Relaxed structures from a DFT study of a Si vacancy near the interface of Si3N4 on Si(001)

They can include metastable forms and reference structures, such as a clean host or a free molecule. Learned potentials proposed many of the starting structures, and made any amorphous part.

A periodic cell (H18N72Si162, charge +2), relaxed in r2SCAN:
252
Lattice="11.5491 0 0 0 11.5491 0 0.5542 0.4135 28.1478" pbc="T T T"
H 11.462 6.115 0.031
Si 6.582 8.982 0.045
N 6.879 3.594 0.057
N 11.423 5.083 0.107
N 6.545 10.673 0.089
Si 9.751 1.124 0.342
H 7.003 6.538 0.421
N 4.052 4.02 0.465
N 4.158 0.228 0.564
Si 9.668 7.975 0.709
Si 9.953 4.626 0.979
Si 2.507 3.581 1.189
Si 5.642 3.852 1.225
Si 2.557 0.036 1.27
Si 2.811 7.77 1.29
Si 5.657 11.444 1.401
Si 5.208 7.883 1.559
Si 9.942 2.487 2.281
Si 2.111 5.736 2.337
Si 9.714 6.371 2.49
Si 2.131 9.66 2.544
Si 5.975 1.95 2.566
Si 5.858 5.839 2.554
Si 2.296 1.876 2.71
Si 5.799 9.707 2.93
Si 8.001 2.173 3.737
Si 0.197 6.069 3.728
Si 0.221 2.146 3.784
Si 7.819 6.042 3.843
Si 0.086 9.818 3.81
Si 3.932 5.8 3.905
Si 7.931 9.805 3.947
Si 4.156 1.955 4.075
Si 3.849 9.745 4.191
Si 0.177 4.105 5.118
Si 0.143 0.199 5.167
Si 7.952 0.24 5.188
Si 7.924 4.068 5.159
Si 0.19 7.92 5.191
Si 4.051 3.948 5.314
Si 3.962 7.727 5.318
Si 7.874 7.898 5.28
Si 4.013 0.118 5.478
Si 9.834 4.059 6.537
Si 9.823 0.185 6.616
Si 2.065 4.028 6.57
Si 6.014 4.029 6.585
Si 2.051 7.841 6.648
Si 5.931 7.849 6.622
Si 9.825 7.85 6.592
Si 2.014 0.187 6.672
Si 6.032 0.159 6.656
Si 9.822 2.15 7.932
Si 2.041 2.139 7.978
Si 5.991 2.122 7.969
Si 2.071 5.92 7.978
Si 5.98 5.93 7.975
Si 9.822 5.941 7.964
Si 2.072 9.77 7.985
Si 5.983 9.759 7.987
Si 9.816 9.771 7.967
Si 4.017 2.133 9.285
Si 7.914 2.142 9.321
Si 4.021 5.947 9.302
Si 7.895 5.944 9.331
Si 4.026 9.775 9.316
Si 11.699 2.143 9.356
Si 11.726 5.927 9.353
Si 7.894 9.738 9.354
Si 11.725 9.744 9.367
Si 4.023 0.181 10.606
Si 7.898 0.18 10.614
Si 11.726 0.172 10.637
Si 4.013 4.049 10.68
Si 7.886 4.055 10.723
Si 4.023 7.84 10.705
Si 11.731 4.051 10.75
Si 7.88 7.815 10.752
Si 11.738 7.813 10.757
Si 5.957 0.218 11.931
Si 2.111 0.198 11.968
Si 5.922 4.072 12.049
Si 9.807 11.665 11.974
Si 2.126 4.066 12.1
Si 9.807 4.061 12.094
Si 2.129 7.824 12.129
Si 5.924 7.822 12.108
Si 9.807 7.776 12.115
Si 5.891 2.118 13.324
Si 9.818 2.051 13.273
Si 2.083 9.847 13.336
Si 5.982 9.864 13.283
Si 2.157 2.094 13.362
Si 9.805 9.75 13.358
Si 2.154 5.919 13.603
Si 5.887 5.901 13.563
Si 9.813 5.906 13.596
Si 7.866 2.012 14.533
Si 11.739 2.014 14.6
Si 4.053 10.013 14.58
Si 7.871 9.728 14.676
Si 11.717 9.768 14.717
Si 4.035 2.179 14.799
Si 7.82 5.834 14.918
Si 11.776 5.91 14.988
Si 4.035 5.913 15.121
Si 7.86 11.707 15.922
Si 4.128 8.208 15.975
Si 11.654 11.713 16.023
Si 4.022 0.268 16.137
Si 7.888 3.735 16.08
Si 11.733 3.78 16.105
Si 7.775 7.854 16.141
Si 11.849 7.964 16.243
Si 4.008 3.79 16.579
H 9.622 9.775 17.132
Si 9.694 0.669 17.279
Si 9.816 3.141 17.29
Si 9.747 8.284 17.295
Si 2.364 8.663 17.398
Si 6.042 11.683 17.387
Si 1.999 11.77 17.409
Si 5.915 8.517 17.464
Si 6.192 3.203 17.636
Si 1.819 3.284 17.742
N 6.086 10.117 18.184
N 2.116 10.229 18.268
N 6.307 1.536 18.452
N 1.629 1.618 18.5
N 2.776 7.408 18.547
N 5.666 7.356 18.737
H 6.396 6.651 18.8
N 9.832 3.968 18.896
N 6.676 4.318 18.944
H 11.585 7.14 18.903
H 6.832 10.08 18.89
N 1.348 4.488 18.964
N 4.031 5.079 19.448
Si 4.19 6.813 19.396
N 11.129 9.876 19.449
Si 9.929 11.143 19.391
Si 1.359 7.298 19.534
Si 9.822 8.696 19.596
Si 8.248 4.047 19.675
Si 11.351 4.216 19.789
Si 1.243 10.123 19.79
Si 0.782 1.342 20.061
N 8.738 10.06 20.093
N 10.665 0.853 20.239
Si 6.433 1.672 20.203
Si 5.394 4.286 20.174
Si 2.486 4.865 20.271
H 10.044 1.643 20.374
N 1.63 8.704 20.545
N 7.838 2.604 20.631
N 5.112 2.689 20.676
N 0.528 2.893 20.701
N 1.76 6.307 20.821
N 1.584 11.507 20.826
H 3.968 10.197 20.882
N 9.3 7.748 20.978
H 6.114 8.641 21.026
N 8.414 5.031 21.092
N 4.174 7.155 21.179
N 10.974 5.031 21.31
N 5.995 0.551 21.498
Si 2.594 7.704 21.513
H 6.528 5.777 21.596
Si 8.338 9.209 21.562
N 5.8 5.075 21.666
Si 9.613 6.137 21.676
N 6.612 9.202 21.717
N 3.095 4.345 21.833
N 3.98 10.379 21.888
Si 8.311 3.577 22.002
Si 4.889 1.792 22.125
Si 11.264 3.442 22.081
Si 4.301 5.684 22.194
Si 2.653 11.461 22.224
Si 5.696 10.559 22.262
N 3.183 1.553 22.379
N 9.791 2.76 22.428
H 11.585 8.71 22.374
Si 2.511 3.077 22.852
H 11.051 11.57 22.859
N 11.3 7.98 23.016
N 2.421 8.075 23.096
N 8.948 9.557 23.197
N 0.828 2.931 23.274
N 9.292 6.425 23.405
N 8 3.822 23.728
N 5.458 2.072 23.78
Si 9.807 8.105 23.792
N 2.112 10.83 23.843
N 8.221 0.953 23.862
Si 9.093 2.427 23.939
N 4.224 5.935 23.898
Si 1.096 7.433 23.888
N 10.889 11.489 23.865
N 1.359 5.785 24.046
N 6.041 10.828 23.974
H 4.483 7.945 24.166
Si 9.196 11.068 24.16
Si 2.686 9.212 24.315
Si 6.569 0.886 24.392
N 3.059 3.509 24.415
H 0.58 5.247 24.396
Si 8.396 5.354 24.457
Si 2.823 5.214 24.721
N 4.322 8.807 24.677
Si 0.776 11.363 24.799
Si 11.966 2.697 24.898
N 7.061 6.335 24.889
Si 4.521 2.848 25.038
Si 5.501 5.687 25.007
N 10.257 2.529 25.138
N 1.398 8.427 25.289
Si 5.551 9.788 25.268
N 10.068 8.419 25.499
N 1.143 1.391 25.809
N 5.258 4.189 25.79
N 11.99 4.085 25.904
N 8.815 10.863 25.854
N 9.133 4.942 26.019
N 6.532 0.996 26.132
Si 10.344 3.813 26.236
N 3.984 1.785 26.287
N 6.987 8.883 26.281
Si 11.671 8.875 26.327
Si 8.83 9.242 26.339
N 11.886 10.599 26.276
Si 6.779 7.123 26.421
N 2.826 5.407 26.456
N 4.699 10.586 26.489
N 5.198 6.583 26.554
Si 7.935 0.397 26.958
Si 5.031 0.621 26.985
Si 2.468 1.909 26.999
H 4.039 10.013 27
Si 4.451 5.129 27.06
Si 1.437 4.674 27.154
Si 12.079 11.914 27.33
H 10.437 3.28 27.645
N 7.845 6.642 27.647
Si 8.597 5.129 27.673
N 8.841 1.473 27.815
N 11.56 8.364 27.923
N 2.086 0.564 28.018
N 2.107 3.316 27.958
H 3.025 8.341 27.996
H 7.747 3.029 28.131
N 8.871 9.098 28.079

A periodic cell (H18N72Si162, charge +2), relaxed in r2SCAN:
252
Lattice="11.5491 0 0 0 11.5491 0 0.5542 0.4135 28.1478" pbc="T T T"
N 6.859 3.571 0.013
N 11.405 5.07 0.07
Si 6.567 8.976 0.057
N 6.576 10.671 0.126
H 0.195 5.985 0.341
N 4.036 3.927 0.465
N 4.147 0.216 0.575
Si 9.796 0.695 0.573
Si 9.925 4.625 0.94
Si 9.74 8.472 1.032
Si 2.48 3.452 1.141
Si 5.638 3.807 1.203
Si 2.545 11.516 1.249
Si 2.829 7.691 1.291
Si 5.64 11.425 1.411
Si 5.215 7.822 1.527
Si 9.955 2.416 2.24
Si 2.137 5.645 2.34
Si 9.783 6.396 2.433
Si 5.89 5.803 2.5
Si 2.174 9.59 2.537
Si 5.985 1.922 2.563
Si 2.271 1.798 2.705
Si 5.719 9.658 2.91
Si 8.022 2.145 3.711
Si 0.213 6.024 3.715
Si 0.124 9.776 3.739
Si 0.203 2.122 3.776
Si 7.868 6.012 3.775
Si 3.976 5.746 3.881
Si 4.148 1.919 4.05
Si 7.798 9.768 3.95
Si 3.822 9.7 4.224
Si 0.125 0.162 5.128
Si 7.943 4.047 5.124
Si 0.184 4.073 5.116
Si 7.955 0.22 5.161
Si 7.885 7.843 5.246
Si 0.194 7.891 5.157
Si 4.054 3.906 5.301
Si 3.968 7.668 5.309
Si 4.007 0.093 5.471
Si 9.837 4.034 6.523
Si 6.03 0.126 6.641
Si 9.821 0.146 6.595
Si 1.998 0.156 6.65
Si 2.07 4.004 6.56
Si 6.028 4.002 6.555
Si 2.051 7.823 6.631
Si 5.938 7.819 6.601
Si 9.832 7.831 6.567
Si 5.999 2.099 7.948
Si 9.821 2.12 7.91
Si 9.823 5.921 7.945
Si 2.034 2.112 7.959
Si 2.068 5.9 7.964
Si 5.987 5.899 7.956
Si 2.072 9.749 7.971
Si 5.987 9.729 7.971
Si 9.815 9.744 7.954
Si 4.017 2.108 9.262
Si 7.917 2.118 9.307
Si 11.694 2.121 9.342
Si 4.022 5.939 9.281
Si 7.898 5.929 9.317
Si 11.722 5.914 9.341
Si 7.895 9.718 9.343
Si 4.027 9.757 9.301
Si 11.723 9.726 9.355
Si 4.023 0.164 10.592
Si 7.896 0.162 10.605
Si 11.723 0.155 10.628
Si 4.011 4.034 10.658
Si 7.885 4.037 10.708
Si 11.727 4.035 10.734
Si 4.022 7.827 10.694
Si 7.878 7.799 10.743
Si 11.735 7.8 10.748
Si 5.955 0.206 11.922
Si 2.11 0.186 11.957
Si 5.918 4.064 12.034
Si 9.804 11.653 11.968
Si 2.123 4.059 12.084
Si 9.804 4.052 12.084
Si 2.127 7.817 12.12
Si 5.922 7.815 12.099
Si 9.803 7.769 12.109
Si 9.814 2.043 13.265
Si 2.155 2.087 13.35
Si 5.885 2.11 13.312
Si 2.08 9.84 13.332
Si 5.979 9.854 13.279
Si 9.801 9.743 13.358
Si 2.15 5.914 13.594
Si 5.883 5.896 13.552
Si 9.808 5.901 13.588
Si 7.858 2.011 14.526
Si 11.736 2.014 14.593
Si 4.05 10.011 14.577
Si 7.865 9.727 14.679
Si 11.713 9.767 14.717
Si 4.03 2.183 14.792
Si 7.814 5.835 14.914
Si 11.77 5.913 14.982
Si 4.031 5.915 15.114
Si 7.855 11.711 15.922
Si 4.122 8.211 15.979
Si 11.648 11.717 16.022
Si 4.017 0.271 16.13
Si 7.874 3.735 16.072
Si 11.726 3.784 16.096
Si 7.773 7.854 16.147
Si 11.844 7.968 16.248
Si 4.001 3.799 16.572
H 9.614 9.778 17.128
Si 9.688 0.675 17.283
Si 9.803 3.15 17.281
Si 9.743 8.29 17.311
Si 2.361 8.677 17.405
Si 6.035 11.696 17.39
Si 1.995 11.784 17.408
Si 5.911 8.524 17.471
Si 6.179 3.215 17.641
Si 1.815 3.308 17.737
N 6.082 10.128 18.181
N 2.111 10.244 18.268
N 6.29 1.548 18.454
N 1.629 1.639 18.486
N 2.772 7.439 18.565
H 6.382 6.66 18.806
N 5.663 7.377 18.754
N 9.814 3.997 18.872
N 6.658 4.336 18.94
N 1.346 4.527 18.944
H 11.585 7.184 18.918
H 6.813 10.091 18.903
N 4.025 5.106 19.444
Si 4.184 6.839 19.417
N 11.132 9.892 19.448
Si 9.929 11.157 19.405
Si 1.357 7.336 19.557
Si 9.825 8.716 19.617
Si 8.235 4.072 19.667
Si 11.339 4.252 19.758
Si 1.245 10.148 19.801
Si 0.783 1.369 20.054
N 8.749 10.08 20.129
N 10.669 0.874 20.231
Si 6.425 1.689 20.213
Si 5.379 4.305 20.183
Si 2.479 4.896 20.269
H 10.047 1.66 20.384
N 7.83 2.626 20.617
N 1.633 8.736 20.571
N 5.109 2.707 20.692
N 0.509 2.928 20.662
N 1.752 6.333 20.834
N 1.59 11.537 20.819
H 3.989 10.223 20.891
N 9.31 7.77 21
H 6.136 8.661 21.049
N 8.399 5.056 21.084
N 4.164 7.178 21.199
N 10.958 5.072 21.273
N 5.997 0.568 21.509
Si 2.585 7.727 21.545
H 6.524 5.798 21.597
Si 8.354 9.221 21.602
N 5.794 5.1 21.668
Si 9.602 6.156 21.678
N 6.628 9.22 21.746
N 3.1 4.376 21.822
N 3.989 10.397 21.899
Si 11.249 3.49 22.044
Si 8.297 3.599 21.992
Si 4.883 1.803 22.144
Si 4.298 5.705 22.213
Si 2.654 11.478 22.233
Si 5.704 10.576 22.283
N 3.172 1.578 22.37
N 9.783 2.788 22.394
H 11.6 8.774 22.494
Si 2.506 3.111 22.837
H 11.034 11.581 22.817
N 11.316 8.002 23.086
N 2.421 8.089 23.135
N 0.819 3.042 23.223
N 8.963 9.548 23.25
N 9.295 6.431 23.42
N 7.988 3.826 23.712
N 5.436 2.047 23.811
Si 9.818 8.095 23.841
N 2.104 10.846 23.829
N 10.894 11.534 23.827
N 8.224 0.956 23.874
Si 9.101 2.433 23.909
N 4.23 5.95 23.923
Si 1.114 7.441 23.948
N 6.055 10.832 24.001
N 1.369 5.799 24.089
H 4.457 7.938 24.225
Si 9.229 11.089 24.175
Si 2.684 9.255 24.331
Si 6.579 0.895 24.423
N 3.073 3.531 24.386
H 0.596 5.271 24.475
Si 8.387 5.35 24.465
Si 2.834 5.209 24.741
N 4.317 8.819 24.711
Si 11.982 2.748 24.841
Si 0.801 11.539 24.783
N 7.047 6.328 24.898
Si 5.503 5.651 25.025
N 10.268 2.531 25.091
Si 4.465 2.806 25.065
Si 5.562 9.788 25.282
N 1.418 8.435 25.358
N 1.271 1.487 25.558
N 10.103 8.4 25.593
N 5.246 4.144 25.796
N 11.957 4.1 25.898
N 8.827 10.853 25.869
N 9.116 4.926 26.007
N 6.558 1.014 26.176
Si 10.315 3.778 26.225
N 11.887 10.71 26.168
N 3.915 1.738 26.32
N 7.018 8.862 26.325
Si 11.668 9.03 26.275
Si 8.844 9.248 26.391
N 2.826 5.347 26.489
Si 6.779 7.097 26.455
N 4.756 10.577 26.534
N 5.21 6.524 26.592
Si 2.298 1.732 26.941
Si 5.022 0.637 26.996
H 4.051 10.022 27
Si 7.972 11.94 26.987
Si 1.427 4.595 27.148
Si 4.451 5.067 27.072
H 10.283 3.361 27.634
Si 8.582 5.119 27.666
N 7.812 6.625 27.704
Si 12.02 11.059 27.832
N 9 1.371 27.856
N 2.041 3.192 27.942
H 7.715 3.013 28.048
H 2.992 8.283 28.011
N 2.01 11.905 28.023
H 8.398 7.338 28.119
N 8.882 9.071 28.143
N 11.61 9.291 28.096

A periodic cell (H18N72Si162, charge +2), relaxed in r2SCAN:
252
Lattice="11.5491 0 0 0 11.5491 0 0.5542 0.4135 28.1478" pbc="T T T"
N 6.854 3.574 0.003
Si 6.514 8.989 0.025
N 11.398 5.08 0.066
N 6.553 10.683 0.105
H 0.188 5.997 0.331
N 4.031 3.932 0.46
N 4.141 0.232 0.572
Si 9.769 0.72 0.575
Si 9.918 4.645 0.936
Si 2.479 3.455 1.137
Si 9.618 8.519 1.061
Si 5.637 3.811 1.197
Si 2.545 11.539 1.249
Si 2.837 7.674 1.292
Si 5.635 11.429 1.406
Si 5.213 7.828 1.524
Si 9.947 2.438 2.236
Si 2.143 5.642 2.345
Si 9.776 6.415 2.426
Si 5.9 5.806 2.49
Si 2.255 9.596 2.527
Si 5.995 1.926 2.554
Si 2.282 1.81 2.71
Si 5.792 9.66 2.897
Si 8.032 2.139 3.71
Si 0.215 6.033 3.704
Si 8.035 9.738 3.674
Si 0.213 2.147 3.764
Si 7.877 6.008 3.776
Si 3.99 5.748 3.878
Si 4.165 1.923 4.048
Si 0.463 9.799 3.999
Si 3.921 9.701 4.232
Si 8.004 0.149 5.066
Si 7.95 4.043 5.118
Si 0.192 4.087 5.117
Si 0.17 0.237 5.191
Si 0.233 7.84 5.221
Si 7.916 7.9 5.163
Si 4.07 3.91 5.3
Si 3.993 7.666 5.312
Si 4.047 0.1 5.473
Si 9.842 4.035 6.52
Si 6.1 0.116 6.593
Si 9.819 0.139 6.585
Si 2.085 4.005 6.557
Si 6.045 4.003 6.553
Si 5.997 7.834 6.563
Si 9.824 7.839 6.558
Si 2.064 0.166 6.688
Si 2.111 7.807 6.67
Si 6.03 2.086 7.923
Si 9.828 2.118 7.902
Si 6.012 5.917 7.933
Si 9.83 5.926 7.937
Si 6.006 9.735 7.949
Si 2.059 2.128 7.978
Si 2.089 5.883 7.985
Si 2.09 9.746 7.989
Si 9.829 9.744 7.952
Si 4.055 2.106 9.256
Si 7.93 2.119 9.305
Si 11.703 2.119 9.338
Si 4.058 5.939 9.279
Si 7.91 5.931 9.314
Si 11.73 5.914 9.339
Si 7.904 9.721 9.338
Si 4.058 9.759 9.299
Si 0.185 9.726 9.358
Si 4.039 0.165 10.591
Si 7.906 0.163 10.602
Si 11.731 0.156 10.629
Si 4.035 4.034 10.654
Si 7.896 4.039 10.705
Si 11.732 4.035 10.731
Si 4.038 7.828 10.692
Si 7.887 7.802 10.739
Si 11.742 7.798 10.749
Si 5.967 0.206 11.924
Si 2.122 0.187 11.953
Si 5.934 4.064 12.038
Si 9.812 11.654 11.969
Si 2.137 4.058 12.073
Si 9.813 4.052 12.084
Si 2.138 7.817 12.115
Si 5.933 7.816 12.1
Si 9.81 7.771 12.108
Si 9.817 2.044 13.265
Si 2.159 2.089 13.345
Si 5.891 2.11 13.314
Si 2.086 9.84 13.329
Si 5.984 9.855 13.281
Si 9.804 9.743 13.358
Si 2.156 5.913 13.588
Si 5.889 5.898 13.555
Si 9.811 5.902 13.587
Si 7.863 2.011 14.527
Si 11.74 2.015 14.591
Si 4.053 10.01 14.578
Si 7.869 9.726 14.682
Si 11.717 9.768 14.714
Si 4.032 2.182 14.791
Si 7.818 5.836 14.916
Si 11.775 5.914 14.978
Si 4.033 5.916 15.113
Si 7.853 11.711 15.922
Si 4.12 8.212 15.983
Si 11.647 11.719 16.02
Si 4.014 0.272 16.13
Si 7.87 3.735 16.072
Si 11.723 3.785 16.094
Si 7.77 7.854 16.151
Si 11.844 7.968 16.246
Si 3.996 3.8 16.57
H 9.618 9.779 17.125
Si 9.686 0.676 17.28
Si 9.799 3.151 17.28
Si 9.742 8.29 17.308
Si 2.355 8.68 17.407
Si 6.031 11.697 17.388
Si 1.991 11.786 17.41
Si 5.907 8.525 17.476
Si 6.172 3.217 17.638
Si 1.808 3.31 17.738
N 6.079 10.131 18.181
N 2.104 10.247 18.272
N 1.623 1.641 18.488
N 6.282 1.55 18.451
N 2.763 7.445 18.57
H 6.373 6.666 18.818
N 5.655 7.385 18.764
N 9.805 3.998 18.871
N 6.647 4.34 18.938
N 1.336 4.53 18.944
H 11.577 7.19 18.919
H 6.812 10.095 18.902
N 4.014 5.114 19.447
Si 4.174 6.847 19.425
N 11.123 9.894 19.449
Si 9.921 11.159 19.402
Si 1.347 7.341 19.562
Si 9.816 8.718 19.615
Si 8.224 4.074 19.664
Si 11.329 4.255 19.758
Si 1.235 10.151 19.804
Si 0.772 1.372 20.055
N 8.739 10.082 20.123
N 10.658 0.877 20.231
Si 6.411 1.692 20.209
Si 5.368 4.309 20.181
Si 2.466 4.901 20.269
H 10.035 1.663 20.382
N 7.816 2.628 20.615
N 1.621 8.74 20.578
N 5.094 2.71 20.686
N 0.497 2.931 20.663
N 1.738 6.336 20.837
N 1.575 11.539 20.822
H 3.965 10.221 20.894
N 9.297 7.773 20.996
H 6.125 8.669 21.035
N 8.386 5.059 21.081
N 4.147 7.182 21.207
N 10.944 5.074 21.272
N 5.979 0.57 21.503
H 6.51 5.801 21.6
Si 2.567 7.728 21.556
Si 8.34 9.224 21.596
N 5.78 5.101 21.668
Si 9.588 6.158 21.675
N 6.613 9.224 21.738
N 3.085 4.377 21.821
N 3.972 10.397 21.901
Si 11.235 3.492 22.043
Si 8.283 3.601 21.989
Si 4.865 1.805 22.137
Si 4.283 5.705 22.212
Si 2.637 11.479 22.237
Si 5.687 10.578 22.277
N 3.155 1.58 22.368
N 9.769 2.79 22.391
H 11.586 8.777 22.499
Si 2.489 3.112 22.835
H 11.027 11.573 22.825
N 11.298 8.004 23.088
N 2.395 8.091 23.148
N 0.803 3.043 23.224
N 8.946 9.551 23.245
N 9.278 6.435 23.416
N 7.973 3.828 23.709
N 5.418 2.05 23.803
Si 9.799 8.099 23.84
N 2.086 10.85 23.836
N 10.88 11.532 23.834
N 8.208 0.958 23.865
Si 9.085 2.435 23.905
N 4.209 5.951 23.92
Si 1.088 7.444 23.962
N 6.035 10.834 23.994
N 1.347 5.802 24.095
H 4.427 7.939 24.238
Si 9.211 11.092 24.169
Si 2.657 9.259 24.341
Si 6.561 0.898 24.413
N 3.055 3.531 24.384
H 0.576 5.269 24.479
Si 8.37 5.352 24.459
Si 2.815 5.21 24.739
N 4.289 8.824 24.719
Si 11.967 2.749 24.842
Si 0.784 11.538 24.794
N 7.027 6.327 24.886
Si 5.485 5.648 25.016
N 10.252 2.534 25.089
Si 4.448 2.806 25.061
Si 5.541 9.791 25.276
N 1.382 8.443 25.375
N 1.254 1.488 25.564
N 10.077 8.406 25.593
N 5.232 4.142 25.79
N 11.942 4.097 25.902
N 8.805 10.858 25.862
N 9.105 4.934 25.999
N 6.542 1.025 26.164
Si 10.299 3.782 26.221
N 11.871 10.717 26.186
N 3.898 1.74 26.318
N 6.98 8.867 26.297
Si 11.63 9.041 26.299
Si 6.755 7.098 26.44
Si 8.807 9.251 26.375
N 2.812 5.346 26.487
N 4.744 10.584 26.533
N 5.189 6.525 26.581
Si 2.283 1.735 26.945
Si 7.955 0.401 26.974
Si 5.013 0.646 26.992
H 4.025 10.039 26.989
Si 1.414 4.598 27.148
Si 4.439 5.066 27.065
H 10.258 3.372 27.631
Si 8.571 5.129 27.657
N 7.788 6.627 27.687
N 8.98 1.383 27.845
Si 11.987 11.081 27.848
N 2.03 3.197 27.946
H 7.714 3.017 28.041
H 2.972 8.304 28.025
N 1.993 11.912 28.037
H 8.364 7.348 28.103
N 8.816 9.065 28.115
N 11.528 9.341 28.143
